Relaxed structures from a DFT study of F at the Σ11 (113)[1-10] symmetric tilt grain boundary in fcc Ir

They can include metastable forms and reference structures, such as a clean host or a free molecule. Learned potentials proposed many of the starting structures, and made any amorphous part.

A slab (1 F and 154 Ir atoms), relaxed in r2SCAN with the first 21 atoms held:
155
Lattice="9.5158 -4.5086 0 0 9.0173 0 0 0 37.1" pbc="T T F"
Ir 2.036 0.199 17.839
Ir 4.755 0.199 17.839
Ir 7.474 0.199 17.839
Ir 0.677 4.708 17.839
Ir 3.396 4.707 17.839
Ir 6.114 4.707 17.839
Ir 8.833 4.707 17.839
Ir 7.474 -2.278 19.133
Ir 0.677 2.231 19.133
Ir 3.396 2.231 19.133
Ir 6.114 2.231 19.133
Ir 8.833 2.231 19.133
Ir 2.036 6.739 19.133
Ir 4.755 6.739 19.133
Ir 2.036 0.206 20.416
Ir 4.755 0.206 20.416
Ir 7.474 0.206 20.416
Ir 0.677 4.715 20.416
Ir 3.396 4.715 20.416
Ir 6.114 4.715 20.416
Ir 8.833 4.715 20.416
F 2.036 2.167 4.864
Ir 0.628 2.301 6.439
Ir 3.444 2.303 6.439
Ir 4.763 -2.208 6.487
Ir 7.459 -2.205 6.487
Ir 6.129 2.304 6.487
Ir 8.824 2.301 6.487
Ir 2.036 6.814 6.478
Ir 0.67 -0.195 7.427
Ir 3.398 -0.194 7.426
Ir 6.112 -0.185 7.399
Ir 8.831 -0.19 7.414
Ir 2.035 4.332 7.444
Ir 4.754 4.319 7.414
Ir 7.473 4.324 7.399
Ir 8.856 -2.687 8.633
Ir 4.732 1.821 8.633
Ir 6.116 -2.7 8.664
Ir 2.036 1.819 8.659
Ir 7.472 1.809 8.663
Ir 0.681 6.327 8.657
Ir 3.391 6.329 8.657
Ir 2.037 -0.616 9.797
Ir 4.765 -0.609 9.798
Ir 7.473 -0.62 9.799
Ir 0.674 3.893 9.795
Ir 3.399 3.894 9.795
Ir 6.117 3.888 9.799
Ir 8.826 3.899 9.797
Ir 0.673 1.436 10.936
Ir 3.397 1.436 10.935
Ir 8.834 1.435 10.943
Ir 2.035 5.942 10.946
Ir 4.752 5.944 10.943
Ir 7.463 -3.076 10.955
Ir 6.122 1.433 10.955
Ir 3.395 -1.025 12.098
Ir 6.111 -1.026 12.1
Ir 8.83 -1.027 12.099
Ir 2.035 3.484 12.097
Ir 4.756 3.482 12.098
Ir 7.474 3.483 12.1
Ir 0.676 7.993 12.098
Ir 8.837 -3.481 13.272
Ir 2.036 1.026 13.272
Ir 4.75 1.027 13.272
Ir 7.475 1.024 13.277
Ir 0.678 5.535 13.276
Ir 3.394 5.535 13.277
Ir 6.113 5.533 13.278
Ir 4.754 -1.437 14.428
Ir 7.473 -1.439 14.429
Ir 0.676 3.071 14.426
Ir 3.394 3.072 14.425
Ir 6.114 3.069 14.429
Ir 8.832 3.072 14.428
Ir 2.036 7.581 14.427
Ir 0.676 0.618 15.577
Ir 3.394 0.618 15.577
Ir 6.114 0.617 15.579
Ir 8.83 0.618 15.575
Ir 2.035 5.126 15.578
Ir 4.757 5.127 15.575
Ir 7.473 5.126 15.579
Ir 6.116 -1.841 16.789
Ir 8.835 -1.841 16.788
Ir 2.038 2.668 16.788
Ir 4.756 2.667 16.788
Ir 7.475 2.667 16.788
Ir 0.678 7.176 16.787
Ir 3.397 7.176 16.788
Ir 6.114 -1.836 21.468
Ir 8.833 -1.836 21.468
Ir 2.036 2.673 21.468
Ir 4.755 2.672 21.468
Ir 7.473 2.672 21.468
Ir 0.677 7.181 21.468
Ir 3.395 7.181 21.468
Ir 0.677 0.624 22.69
Ir 3.396 0.624 22.69
Ir 6.114 0.624 22.69
Ir 8.833 0.624 22.69
Ir 2.036 5.132 22.69
Ir 4.755 5.132 22.69
Ir 7.474 5.132 22.69
Ir 4.755 -1.431 23.815
Ir 7.474 -1.431 23.815
Ir 0.677 3.077 23.815
Ir 3.396 3.077 23.815
Ir 6.115 3.077 23.815
Ir 8.833 3.077 23.815
Ir 2.036 7.586 23.815
Ir 8.833 -3.479 25.004
Ir 2.036 1.03 25.004
Ir 4.755 1.03 25.004
Ir 7.474 1.03 25.004
Ir 0.677 5.539 25.004
Ir 3.396 5.539 25.004
Ir 6.114 5.538 25.004
Ir 4.754 3.488 26.15
Ir 3.394 -1.02 26.15
Ir 6.113 -1.02 26.15
Ir 8.832 -1.02 26.15
Ir 2.035 3.488 26.15
Ir 7.473 3.488 26.15
Ir 0.676 7.997 26.15
Ir 7.474 -3.067 27.311
Ir 0.677 1.441 27.311
Ir 3.396 1.441 27.311
Ir 6.115 1.441 27.311
Ir 8.834 1.441 27.311
Ir 4.755 5.95 27.311
Ir 2.037 5.95 27.311
Ir 2.037 -0.638 28.426
Ir 4.755 -0.638 28.426
Ir 7.474 -0.638 28.426
Ir 0.677 3.87 28.426
Ir 3.396 3.87 28.426
Ir 6.115 3.87 28.425
Ir 8.834 3.87 28.426
Ir 6.112 -2.628 29.715
Ir 8.831 -2.628 29.715
Ir 2.034 1.88 29.715
Ir 4.753 1.88 29.715
Ir 7.472 1.88 29.715
Ir 0.675 6.389 29.715
Ir 3.394 6.389 29.715
Ir 0.677 -0.144 30.602
Ir 3.396 -0.144 30.602
Ir 6.115 -0.144 30.602
Ir 8.833 -0.144 30.602
Ir 2.037 4.365 30.602
Ir 4.755 4.365 30.602
Ir 7.474 4.365 30.602

A slab (1 F and 154 Ir atoms), relaxed in r2SCAN with the first 21 atoms held:
155
Lattice="9.5158 -4.5086 0 0 9.0173 0 0 0 37.1" pbc="T T F"
Ir 2.036 0.199 17.839
Ir 4.755 0.199 17.839
Ir 7.474 0.199 17.839
Ir 0.677 4.708 17.839
Ir 3.396 4.707 17.839
Ir 6.114 4.707 17.839
Ir 8.833 4.707 17.839
Ir 7.474 -2.278 19.133
Ir 0.677 2.231 19.133
Ir 3.396 2.231 19.133
Ir 6.114 2.231 19.133
Ir 8.833 2.231 19.133
Ir 2.036 6.739 19.133
Ir 4.755 6.739 19.133
Ir 2.036 0.206 20.416
Ir 4.755 0.206 20.416
Ir 7.474 0.206 20.416
Ir 0.677 4.715 20.416
Ir 3.396 4.715 20.416
Ir 6.114 4.715 20.416
Ir 8.833 4.715 20.416
F 3.396 2.263 4.494
Ir 3.396 2.289 6.405
Ir 4.757 -2.208 6.48
Ir 7.47 -2.204 6.497
Ir 0.631 2.303 6.494
Ir 6.159 2.302 6.495
Ir 8.837 2.305 6.496
Ir 2.034 6.809 6.479
Ir 0.674 -0.189 7.398
Ir 3.394 -0.196 7.432
Ir 6.113 -0.189 7.397
Ir 8.818 -0.171 7.392
Ir 2.027 4.309 7.427
Ir 4.759 4.309 7.427
Ir 7.485 4.337 7.391
Ir 2.061 1.823 8.627
Ir 4.73 1.822 8.627
Ir 6.1 -2.71 8.66
Ir 8.846 -2.695 8.668
Ir 7.461 1.814 8.668
Ir 0.691 6.309 8.659
Ir 3.396 6.336 8.651
Ir 2.029 -0.609 9.795
Ir 4.764 -0.609 9.795
Ir 7.474 -0.62 9.797
Ir 0.674 3.887 9.797
Ir 3.396 3.893 9.793
Ir 6.12 3.887 9.797
Ir 8.835 3.889 9.797
Ir 7.469 -3.075 10.938
Ir 3.394 1.432 10.943
Ir 6.116 1.432 10.949
Ir 8.835 1.434 10.937
Ir 2.038 5.941 10.943
Ir 4.751 5.941 10.944
Ir 0.672 1.431 10.95
Ir 3.395 -1.025 12.095
Ir 6.113 -1.03 12.099
Ir 8.831 -1.025 12.098
Ir 2.034 3.481 12.096
Ir 4.755 3.482 12.096
Ir 7.474 3.483 12.098
Ir 0.676 7.987 12.099
Ir 8.833 -3.483 13.274
Ir 2.038 1.024 13.273
Ir 4.753 1.024 13.273
Ir 7.473 1.025 13.273
Ir 0.679 5.532 13.278
Ir 3.396 5.534 13.276
Ir 6.112 5.532 13.279
Ir 4.754 -1.438 14.426
Ir 7.473 -1.439 14.427
Ir 0.675 3.07 14.425
Ir 3.395 3.07 14.425
Ir 6.114 3.07 14.425
Ir 8.833 3.07 14.427
Ir 2.036 7.579 14.427
Ir 0.677 0.617 15.577
Ir 3.395 0.616 15.579
Ir 6.112 0.617 15.577
Ir 8.83 0.618 15.575
Ir 2.035 5.125 15.578
Ir 4.754 5.126 15.578
Ir 7.476 5.126 15.575
Ir 6.116 -1.842 16.789
Ir 8.835 -1.841 16.788
Ir 2.038 2.667 16.788
Ir 4.756 2.667 16.788
Ir 7.474 2.668 16.787
Ir 0.678 7.175 16.788
Ir 3.397 7.176 16.789
Ir 6.114 -1.837 21.468
Ir 8.833 -1.837 21.468
Ir 2.036 2.672 21.468
Ir 4.755 2.672 21.468
Ir 7.473 2.672 21.468
Ir 0.677 7.181 21.468
Ir 3.395 7.181 21.468
Ir 0.676 0.623 22.69
Ir 3.395 0.623 22.691
Ir 6.114 0.623 22.69
Ir 8.833 0.623 22.69
Ir 2.036 5.131 22.691
Ir 4.755 5.131 22.691
Ir 7.474 5.131 22.69
Ir 4.755 -1.432 23.815
Ir 7.474 -1.433 23.815
Ir 0.677 3.076 23.815
Ir 3.396 3.076 23.815
Ir 6.114 3.076 23.816
Ir 8.833 3.076 23.815
Ir 2.036 7.585 23.815
Ir 8.833 -3.48 25.004
Ir 2.036 1.028 25.004
Ir 4.755 1.028 25.004
Ir 7.474 1.028 25.004
Ir 0.677 5.537 25.004
Ir 3.396 5.537 25.005
Ir 6.114 5.537 25.004
Ir 3.394 -1.022 26.151
Ir 6.113 -1.022 26.151
Ir 8.832 -1.022 26.151
Ir 2.035 3.486 26.151
Ir 4.754 3.487 26.151
Ir 7.472 3.487 26.151
Ir 0.676 7.995 26.151
Ir 7.474 -3.069 27.312
Ir 0.677 1.439 27.312
Ir 3.396 1.439 27.312
Ir 6.115 1.439 27.312
Ir 8.833 1.439 27.312
Ir 2.036 5.948 27.312
Ir 4.755 5.948 27.312
Ir 2.036 -0.641 28.427
Ir 4.755 -0.64 28.427
Ir 7.474 -0.64 28.427
Ir 0.677 3.868 28.427
Ir 3.396 3.868 28.427
Ir 6.114 3.868 28.427
Ir 8.833 3.868 28.427
Ir 6.112 -2.631 29.716
Ir 8.831 -2.631 29.716
Ir 2.034 1.878 29.716
Ir 4.753 1.878 29.716
Ir 7.472 1.877 29.716
Ir 0.675 6.386 29.716
Ir 3.393 6.386 29.716
Ir 0.677 -0.147 30.603
Ir 3.396 -0.147 30.603
Ir 6.114 -0.147 30.603
Ir 8.833 -0.147 30.603
Ir 2.036 4.362 30.603
Ir 4.755 4.362 30.603
Ir 7.474 4.362 30.603

A slab (1 F and 153 Ir atoms), relaxed in r2SCAN with the first 21 atoms held:
154
Lattice="9.5158 -4.5086 0 0 9.0173 0 0 0 37.1" pbc="T T F"
Ir 2.036 0.199 17.839
Ir 4.755 0.199 17.839
Ir 7.474 0.199 17.839
Ir 0.677 4.708 17.839
Ir 3.396 4.707 17.839
Ir 6.114 4.707 17.839
Ir 8.833 4.707 17.839
Ir 7.474 -2.278 19.133
Ir 0.677 2.231 19.133
Ir 3.396 2.231 19.133
Ir 6.114 2.231 19.133
Ir 8.833 2.231 19.133
Ir 2.036 6.739 19.133
Ir 4.755 6.739 19.133
Ir 2.036 0.206 20.416
Ir 4.755 0.206 20.416
Ir 7.474 0.206 20.416
Ir 0.677 4.715 20.416
Ir 3.396 4.715 20.416
Ir 6.114 4.715 20.416
Ir 8.833 4.715 20.416
Ir 4.755 -2.204 6.492
Ir 7.474 -2.204 6.492
Ir 0.677 2.305 6.492
Ir 3.396 2.305 6.492
Ir 6.114 2.305 6.493
Ir 8.833 2.305 6.492
Ir 2.036 6.813 6.492
Ir 0.674 -0.182 7.389
Ir 3.393 -0.182 7.388
Ir 6.112 -0.182 7.389
Ir 8.831 -0.182 7.389
Ir 2.034 4.327 7.388
Ir 4.753 4.327 7.389
Ir 7.471 4.327 7.389
Ir 6.114 -2.698 8.665
Ir 8.833 -2.698 8.665
Ir 2.036 1.81 8.665
Ir 4.755 1.81 8.665
Ir 7.473 1.81 8.665
Ir 0.676 6.319 8.665
Ir 3.395 6.319 8.665
Ir 2.038 -0.618 9.792
Ir 4.756 -0.618 9.792
Ir 7.475 -0.618 9.792
Ir 0.678 3.89 9.792
Ir 3.397 3.89 9.792
Ir 6.115 3.891 9.792
Ir 8.834 3.89 9.792
Ir 7.473 -3.078 10.942
Ir 0.676 1.431 10.943
Ir 3.395 1.431 10.942
Ir 6.114 1.431 10.942
Ir 8.832 1.431 10.942
Ir 2.035 5.939 10.943
Ir 4.754 5.939 10.942
Ir 3.395 -1.028 12.097
Ir 6.114 -1.028 12.098
Ir 8.833 -1.028 12.098
Ir 2.035 3.48 12.097
Ir 4.754 3.48 12.098
Ir 7.473 3.48 12.097
Ir 0.676 7.989 12.098
Ir 8.833 -3.485 13.275
Ir 2.036 1.023 13.275
Ir 4.755 1.023 13.275
Ir 7.474 1.023 13.275
Ir 0.677 5.532 13.275
Ir 3.396 5.532 13.275
Ir 6.115 5.532 13.275
Ir 4.755 -1.439 14.424
Ir 7.473 -1.439 14.425
Ir 0.676 3.07 14.425
Ir 3.395 3.069 14.425
Ir 6.114 3.069 14.424
Ir 8.833 3.069 14.425
Ir 2.036 7.578 14.427
Ir 0.676 0.617 15.578
Ir 3.395 0.617 15.578
Ir 6.114 0.617 15.578
Ir 8.832 0.617 15.578
Ir 2.036 5.125 15.578
Ir 4.754 5.125 15.577
Ir 7.473 5.126 15.578
Ir 6.115 -1.842 16.788
Ir 8.835 -1.842 16.788
Ir 2.037 2.667 16.788
Ir 4.756 2.667 16.788
Ir 7.474 2.667 16.788
Ir 0.677 7.176 16.786
Ir 3.397 7.175 16.787
Ir 6.118 -1.835 21.474
Ir 8.835 -1.837 21.47
Ir 2.036 2.672 21.47
Ir 4.754 2.673 21.472
Ir 7.471 2.674 21.477
Ir 0.677 7.179 21.466
Ir 3.398 7.181 21.473
Ir 0.676 0.623 22.688
Ir 3.395 0.622 22.685
Ir 6.115 0.622 22.684
Ir 8.83 0.623 22.687
Ir 2.036 5.13 22.692
Ir 4.756 5.132 22.686
Ir 7.471 5.13 22.683
Ir 4.756 -1.432 23.816
Ir 7.485 -1.433 23.829
Ir 0.679 3.077 23.824
Ir 3.39 3.078 23.821
Ir 6.106 3.076 23.831
Ir 8.835 3.076 23.812
Ir 2.034 7.584 23.812
Ir 8.837 -3.48 24.999
Ir 2.036 1.027 25.005
Ir 4.744 1.029 24.996
Ir 7.47 1.028 25.003
Ir 0.676 5.537 25.006
Ir 3.392 5.536 25.006
Ir 6.115 5.534 25.001
Ir 3.388 -1.027 26.145
Ir 6.101 -1.022 26.132
Ir 0.676 7.99 26.141
Ir 8.826 -1.021 26.151
Ir 2.031 3.49 26.169
Ir 4.755 3.49 26.153
Ir 7.475 3.487 26.157
Ir 7.472 -3.071 27.303
Ir 6.108 1.42 27.297
Ir 8.825 1.433 27.303
Ir 0.679 1.459 27.293
Ir 3.405 1.452 27.297
Ir 2.042 5.941 27.337
Ir 4.764 5.936 27.301
Ir 4.757 -0.645 28.418
Ir 6.116 3.859 28.432
Ir 8.852 3.889 28.43
Ir 2.032 -0.654 28.461
Ir 7.5 -0.636 28.454
Ir 0.693 3.904 28.524
Ir 3.352 3.893 28.496
Ir 2.042 1.807 29.584
Ir 3.428 6.349 29.61
Ir 0.666 6.37 29.588
Ir 6.137 -2.626 29.707
Ir 8.857 -2.631 29.651
Ir 4.726 1.905 29.713
Ir 7.46 1.861 29.671
Ir 0.672 -0.159 30.629
Ir 3.413 -0.154 30.611
Ir 6.08 -0.139 30.592
Ir 4.829 4.367 30.59
Ir 7.496 4.362 30.606
Ir 8.792 -0.129 30.682
F 9.259 -0.293 32.505

A slab (1 F and 153 Ir atoms), relaxed in r2SCAN with the first 21 atoms held:
154
Lattice="9.5158 -4.5086 0 0 9.0173 0 0 0 37.1" pbc="T T F"
Ir 2.036 0.199 17.839
Ir 4.755 0.199 17.839
Ir 7.474 0.199 17.839
Ir 0.677 4.708 17.839
Ir 3.396 4.707 17.839
Ir 6.114 4.707 17.839
Ir 8.833 4.707 17.839
Ir 7.474 -2.278 19.133
Ir 0.677 2.231 19.133
Ir 3.396 2.231 19.133
Ir 6.114 2.231 19.133
Ir 8.833 2.231 19.133
Ir 2.036 6.739 19.133
Ir 4.755 6.739 19.133
Ir 2.036 0.206 20.416
Ir 4.755 0.206 20.416
Ir 7.474 0.206 20.416
Ir 0.677 4.715 20.416
Ir 3.396 4.715 20.416
Ir 6.114 4.715 20.416
Ir 8.833 4.715 20.416
F 2.038 6.762 4.496
Ir 2.037 6.795 6.406
Ir 4.8 -2.206 6.495
Ir 7.478 -2.204 6.497
Ir 0.674 2.301 6.48
Ir 3.399 2.3 6.481
Ir 6.111 2.305 6.498
Ir 8.787 2.303 6.495
Ir 0.669 -0.201 7.426
Ir 3.399 -0.201 7.427
Ir 6.125 -0.172 7.393
Ir 8.831 -0.189 7.399
Ir 2.035 4.312 7.431
Ir 4.753 4.319 7.398
Ir 7.458 4.337 7.394
Ir 0.702 6.332 8.628
Ir 3.37 6.332 8.628
Ir 6.102 -2.695 8.668
Ir 8.848 -2.709 8.659
Ir 2.036 1.827 8.652
Ir 4.74 1.799 8.661
Ir 7.487 1.814 8.668
Ir 2.037 -0.616 9.794
Ir 4.76 -0.622 9.798
Ir 7.476 -0.62 9.797
Ir 0.67 3.9 9.795
Ir 3.404 3.899 9.795
Ir 6.115 3.889 9.798
Ir 8.831 3.887 9.798
Ir 7.476 -3.075 10.938
Ir 0.678 1.432 10.944
Ir 3.392 1.432 10.944
Ir 6.11 1.434 10.938
Ir 2.035 5.941 10.944
Ir 4.757 5.941 10.95
Ir 8.829 1.431 10.951
Ir 3.396 -1.027 12.096
Ir 6.115 -1.025 12.098
Ir 8.833 -1.03 12.099
Ir 2.035 3.483 12.095
Ir 4.753 3.479 12.099
Ir 7.472 3.483 12.098
Ir 0.675 7.99 12.096
Ir 8.835 -3.486 13.279
Ir 2.036 1.025 13.276
Ir 4.752 1.023 13.279
Ir 7.474 1.025 13.274
Ir 0.679 5.533 13.273
Ir 3.393 5.533 13.273
Ir 6.114 5.533 13.274
Ir 4.755 -1.439 14.425
Ir 7.473 -1.439 14.427
Ir 0.676 3.07 14.427
Ir 3.395 3.07 14.427
Ir 6.114 3.07 14.427
Ir 8.832 3.07 14.425
Ir 2.036 7.579 14.427
Ir 0.676 0.617 15.579
Ir 3.395 0.617 15.578
Ir 6.116 0.618 15.575
Ir 8.834 0.617 15.577
Ir 2.035 5.125 15.579
Ir 4.753 5.126 15.577
Ir 7.47 5.127 15.575
Ir 6.115 -1.841 16.788
Ir 8.835 -1.842 16.788
Ir 2.037 2.667 16.79
Ir 4.756 2.666 16.789
Ir 7.476 2.668 16.788
Ir 0.678 7.176 16.787
Ir 3.397 7.176 16.788
Ir 6.117 -1.835 21.475
Ir 8.835 -1.836 21.472
Ir 2.036 2.672 21.468
Ir 4.754 2.672 21.47
Ir 7.471 2.673 21.476
Ir 0.676 7.179 21.465
Ir 3.396 7.18 21.465
Ir 0.677 0.622 22.688
Ir 3.396 0.621 22.688
Ir 6.116 0.623 22.684
Ir 8.829 0.623 22.688
Ir 2.037 5.13 22.693
Ir 4.759 5.133 22.688
Ir 7.472 5.131 22.684
Ir 4.754 -1.433 23.812
Ir 7.483 -1.433 23.83
Ir 0.68 3.077 23.82
Ir 3.393 3.076 23.819
Ir 6.106 3.076 23.831
Ir 8.835 3.075 23.812
Ir 2.037 7.585 23.813
Ir 8.838 -3.482 24.997
Ir 2.036 1.028 25.006
Ir 4.749 1.026 24.997
Ir 7.472 1.029 25.002
Ir 0.677 5.537 25.004
Ir 3.394 5.536 25.005
Ir 6.116 5.538 25.002
Ir 3.391 -1.029 26.139
Ir 8.833 -1.021 26.15
Ir 0.679 7.989 26.139
Ir 6.111 -1.02 26.157
Ir 2.035 3.486 26.157
Ir 4.754 3.489 26.15
Ir 7.475 3.489 26.157
Ir 7.479 -3.083 27.304
Ir 6.111 1.425 27.303
Ir 8.826 1.43 27.303
Ir 0.67 1.455 27.3
Ir 3.402 1.456 27.299
Ir 2.036 5.946 27.342
Ir 4.763 5.94 27.304
Ir 4.736 -0.641 28.418
Ir 7.484 -0.639 28.417
Ir 6.105 3.87 28.419
Ir 8.854 3.865 28.418
Ir 2.036 -0.646 28.459
Ir 0.72 3.894 28.491
Ir 3.353 3.894 28.492
Ir 2.037 1.807 29.588
Ir 0.651 6.35 29.615
Ir 3.421 6.352 29.614
Ir 6.141 -2.612 29.712
Ir 8.858 -2.604 29.714
Ir 4.729 1.902 29.711
Ir 7.447 1.898 29.713
Ir 0.663 -0.155 30.615
Ir 3.41 -0.157 30.615
Ir 6.096 -0.135 30.589
Ir 8.759 -0.135 30.585
Ir 4.828 4.375 30.584
Ir 7.494 4.373 30.59

A slab (1 F and 154 Ir atoms), relaxed in r2SCAN with the first 21 atoms held:
155
Lattice="9.5158 -4.5086 0 0 9.0173 0 0 0 37.1" pbc="T T F"
Ir 2.036 0.199 17.839
Ir 4.755 0.199 17.839
Ir 7.474 0.199 17.839
Ir 0.677 4.708 17.839
Ir 3.396 4.707 17.839
Ir 6.114 4.707 17.839
Ir 8.833 4.707 17.839
Ir 7.474 -2.278 19.133
Ir 0.677 2.231 19.133
Ir 3.396 2.231 19.133
Ir 6.114 2.231 19.133
Ir 8.833 2.231 19.133
Ir 2.036 6.739 19.133
Ir 4.755 6.739 19.133
Ir 2.036 0.206 20.416
Ir 4.755 0.206 20.416
Ir 7.474 0.206 20.416
Ir 0.677 4.715 20.416
Ir 3.396 4.715 20.416
Ir 6.114 4.715 20.416
Ir 8.833 4.715 20.416
Ir 4.755 -2.2 6.493
Ir 7.473 -2.2 6.493
Ir 0.677 2.308 6.493
Ir 3.395 2.308 6.493
Ir 6.114 2.308 6.493
Ir 8.833 2.308 6.493
Ir 2.036 6.817 6.493
Ir 0.674 -0.178 7.389
Ir 3.393 -0.178 7.389
Ir 6.112 -0.178 7.389
Ir 8.83 -0.179 7.389
Ir 2.033 4.33 7.389
Ir 4.752 4.33 7.389
Ir 7.471 4.33 7.389
Ir 6.114 -2.695 8.666
Ir 8.833 -2.695 8.666
Ir 2.036 1.814 8.666
Ir 4.755 1.814 8.666
Ir 7.473 1.814 8.666
Ir 0.676 6.322 8.666
Ir 3.395 6.322 8.665
Ir 2.037 -0.615 9.792
Ir 4.756 -0.615 9.792
Ir 7.475 -0.615 9.792
Ir 0.678 3.893 9.792
Ir 3.397 3.893 9.792
Ir 6.115 3.893 9.792
Ir 8.834 3.893 9.792
Ir 7.472 -3.075 10.943
Ir 0.675 1.433 10.943
Ir 3.394 1.433 10.943
Ir 6.113 1.433 10.943
Ir 8.832 1.433 10.943
Ir 2.035 5.942 10.943
Ir 4.754 5.942 10.943
Ir 3.395 -1.026 12.097
Ir 6.113 -1.026 12.098
Ir 8.832 -1.026 12.098
Ir 2.035 3.482 12.098
Ir 4.754 3.483 12.098
Ir 7.473 3.482 12.098
Ir 0.676 7.991 12.098
Ir 8.833 -3.484 13.275
Ir 2.036 1.025 13.276
Ir 4.755 1.025 13.276
Ir 7.474 1.025 13.275
Ir 0.677 5.534 13.275
Ir 3.396 5.534 13.275
Ir 6.114 5.534 13.275
Ir 4.754 -1.438 14.425
Ir 7.473 -1.437 14.425
Ir 0.676 3.071 14.425
Ir 3.395 3.071 14.425
Ir 6.114 3.071 14.425
Ir 8.832 3.071 14.425
Ir 2.036 7.58 14.425
Ir 0.676 0.618 15.578
Ir 3.395 0.618 15.578
Ir 6.113 0.618 15.578
Ir 8.832 0.618 15.578
Ir 2.035 5.126 15.578
Ir 4.754 5.127 15.578
Ir 7.473 5.126 15.578
Ir 6.116 -1.841 16.788
Ir 8.834 -1.841 16.787
Ir 2.038 2.667 16.788
Ir 4.756 2.667 16.788
Ir 7.475 2.667 16.787
Ir 0.677 7.176 16.788
Ir 3.396 7.176 16.785
Ir 6.116 -1.836 21.474
Ir 8.834 -1.837 21.467
Ir 2.037 2.672 21.47
Ir 4.755 2.672 21.47
Ir 7.473 2.671 21.467
Ir 0.675 7.181 21.474
Ir 3.395 7.18 21.468
Ir 0.677 0.624 22.689
Ir 3.395 0.624 22.689
Ir 6.114 0.624 22.689
Ir 8.833 0.621 22.688
Ir 2.037 5.131 22.69
Ir 4.754 5.132 22.691
Ir 7.474 5.129 22.688
Ir 4.753 -1.431 23.815
Ir 7.473 -1.433 23.813
Ir 0.682 3.078 23.82
Ir 3.395 3.076 23.821
Ir 6.11 3.078 23.82
Ir 8.835 3.075 23.814
Ir 2.038 7.586 23.815
Ir 8.835 -3.48 25.003
Ir 2.036 1.029 25.005
Ir 4.755 1.029 25.005
Ir 7.472 1.028 25.004
Ir 0.675 5.536 25.005
Ir 3.396 5.539 25.007
Ir 6.116 5.536 25.005
Ir 3.394 -1.023 26.149
Ir 8.822 -1.024 26.138
Ir 7.482 3.486 26.139
Ir 6.111 -1.021 26.152
Ir 2.033 3.489 26.16
Ir 4.756 3.489 26.16
Ir 0.678 7.996 26.152
Ir 7.476 -3.075 27.306
Ir 0.668 1.445 27.307
Ir 3.395 1.439 27.308
Ir 6.123 1.445 27.307
Ir 8.831 1.434 27.306
Ir 2.033 5.948 27.311
Ir 4.758 5.948 27.31
Ir 2.042 -0.636 28.438
Ir 4.75 -0.634 28.437
Ir 7.476 -0.646 28.43
Ir 3.396 3.873 28.436
Ir 8.832 3.863 28.431
Ir 0.7 3.876 28.46
Ir 6.091 3.876 28.46
Ir 6.114 -2.643 29.691
Ir 8.833 -2.636 29.706
Ir 2.031 1.861 29.679
Ir 4.76 1.862 29.679
Ir 7.472 1.871 29.706
Ir 0.675 6.375 29.69
Ir 3.395 6.387 29.662
Ir 0.668 -0.154 30.61
Ir 6.123 -0.154 30.61
Ir 8.819 -0.151 30.609
Ir 3.396 -0.148 30.619
Ir 7.489 4.357 30.609
Ir 1.984 4.354 30.66
Ir 4.807 4.357 30.66
F 3.396 4.218 32.23
